Relaxed structures: Al0.5625Ga0.4375Sb/GaAs0.0625Sb0.9375 on GaSb(110)

Each layer is strained to the substrate's lattice, and an alloy is one quasirandom cell.

A superlattice of the two layers (Al18As2Ga46Sb62), relaxed in r2SCAN:
128
Lattice="8.6394 0 0 0 12.218 0 0 0 34.5895" pbc="T T T"
Al 4.324 0 1.099
Sb 2.171 4.584 1.096
Sb 6.469 4.578 1.107
Al 0 6.113 1.105
Ga 4.322 6.122 1.089
Sb 2.163 10.678 1.091
Sb 6.478 10.672 1.091
Al 8.637 12.216 1.066
Sb 4.325 1.515 3.287
Sb 8.628 1.532 3.253
Al 2.166 3.061 3.28
Ga 6.465 3.061 3.28
Sb 0.001 7.632 3.286
Sb 4.319 7.612 3.282
Al 2.167 9.163 3.278
Al 6.473 9.16 3.282
Al 8.635 0.018 5.449
Ga 4.325 0.012 5.464
Sb 2.165 4.579 5.465
Sb 6.473 4.569 5.456
Ga 4.324 6.1 5.462
Al 8.636 6.11 5.462
Sb 2.167 10.701 5.45
Sb 6.471 10.69 5.463
Sb 4.319 1.53 7.628
Sb 8.638 1.543 7.631
Ga 2.167 3.062 7.627
Ga 6.47 3.06 7.627
Sb 4.323 7.622 7.632
Sb 8.627 7.642 7.63
Al 2.161 9.171 7.627
Ga 6.467 9.164 7.626
Al 4.324 0.005 9.807
Al 8.633 0.014 9.813
Sb 2.166 4.575 9.798
Sb 6.471 4.566 9.806
Ga 4.323 6.1 9.803
Al 8.635 6.109 9.802
Sb 2.159 10.692 9.808
Sb 6.478 10.679 9.798
Sb 4.325 1.517 11.995
Sb 8.626 1.531 12.008
Al 2.164 3.06 11.99
Ga 6.465 3.061 11.988
Sb 0 7.629 11.985
Sb 4.319 7.611 11.983
Al 2.165 9.163 11.985
Al 6.473 9.16 11.984
Ga 4.325 0.007 14.17
Al 8.634 0.004 14.197
Sb 2.168 4.584 14.17
Sb 6.47 4.574 14.157
Ga 4.324 6.115 14.174
Al 8.635 6.11 14.165
Sb 2.17 10.693 14.162
Sb 6.469 10.68 14.172
Sb 4.32 1.524 16.332
Ga 2.163 3.054 16.327
Ga 6.476 3.053 16.322
Sb 8.631 7.639 16.337
Al 2.156 9.18 16.349
Sb 0 1.535 16.381
Sb 4.326 7.625 16.36
Ga 6.48 9.174 16.352
Ga 4.321 0 18.495
Sb 6.499 4.548 18.498
Sb 2.142 4.552 18.498
Ga 4.323 6.064 18.511
Ga 8.638 6.1 18.484
Sb 2.139 10.733 18.514
Sb 6.498 10.725 18.504
Ga 8.637 0.09 18.616
Sb 4.322 1.533 20.635
Ga 2.065 2.973 20.635
Ga 6.577 2.973 20.636
Sb 0.001 7.638 20.63
Sb 4.321 7.637 20.632
Ga 2.162 9.165 20.636
Ga 6.48 9.163 20.63
As 0 1.533 20.657
Ga 0.001 0.077 22.696
Sb 2.145 4.56 22.763
Sb 6.497 4.561 22.763
Ga 0.001 6.106 22.779
Ga 4.321 6.084 22.767
Sb 2.144 10.718 22.767
Sb 6.498 10.718 22.762
Ga 4.321 12.213 22.775
Sb 0.002 1.533 24.928
Sb 4.321 1.528 24.928
Ga 2.159 3.054 24.926
Ga 6.484 3.054 24.927
Sb 0.002 7.638 24.928
Sb 4.321 7.64 24.929
Ga 2.145 9.186 24.929
Ga 6.498 9.186 24.926
Sb 2.145 4.559 27.092
Sb 6.497 4.559 27.093
Ga 0.001 6.105 27.078
Ga 4.321 6.083 27.091
Sb 2.145 10.719 27.092
Sb 6.498 10.719 27.09
Ga 4.321 12.214 27.081
Ga 0.001 0.077 27.161
As 0.001 1.532 29.201
Sb 4.321 1.531 29.223
Ga 2.065 2.972 29.221
Ga 6.577 2.972 29.223
Sb 0.002 7.64 29.224
Sb 4.322 7.636 29.224
Ga 2.163 9.163 29.223
Ga 6.48 9.163 29.222
Ga 0.001 0.087 31.243
Sb 2.142 10.726 31.349
Sb 6.499 10.727 31.347
Ga 4.321 0 31.366
Sb 2.142 4.555 31.354
Sb 6.5 4.556 31.358
Ga 0.001 6.104 31.37
Ga 4.321 6.071 31.351
Sb 0.001 1.535 33.474
Sb 4.321 1.535 33.52
Ga 2.16 3.06 33.524
Ga 6.481 3.059 33.53
Sb 0 7.64 33.517
Sb 4.321 7.638 33.496
Ga 2.152 9.175 33.499
Ga 6.489 9.175 33.496
